Relaxed crystal structures

La2SBr2 (R-3m), relaxed in r2SCAN+rVV10:
{"group": "R-3m", "cell": {"a": 4.189, "c": 29.865}, "sites": [["La", "6c", 0, 0, 0.3858], ["S", "3a", 0, 0, 0], ["Br", "6c", 0, 0, 0.2174]]}

Y2CBr2 (R-3m), relaxed in r2SCAN+rVV10:
{"group": "R-3m", "cell": {"a": 3.75, "c": 29.095}, "sites": [["Y", "6c", 0, 0, 0.3791], ["C", "3a", 0, 0, 0], ["Br", "6c", 0, 0, 0.2216]]}

Hf2CO2 (R-3m), relaxed in r2SCAN+rVV10:
{"group": "R-3m", "cell": {"a": 3.253, "c": 21.597}, "sites": [["Hf", "6c", 0, 0, 0.397], ["C", "3a", 0, 0, 0], ["O", "6c", 0, 0, 0.227]]}
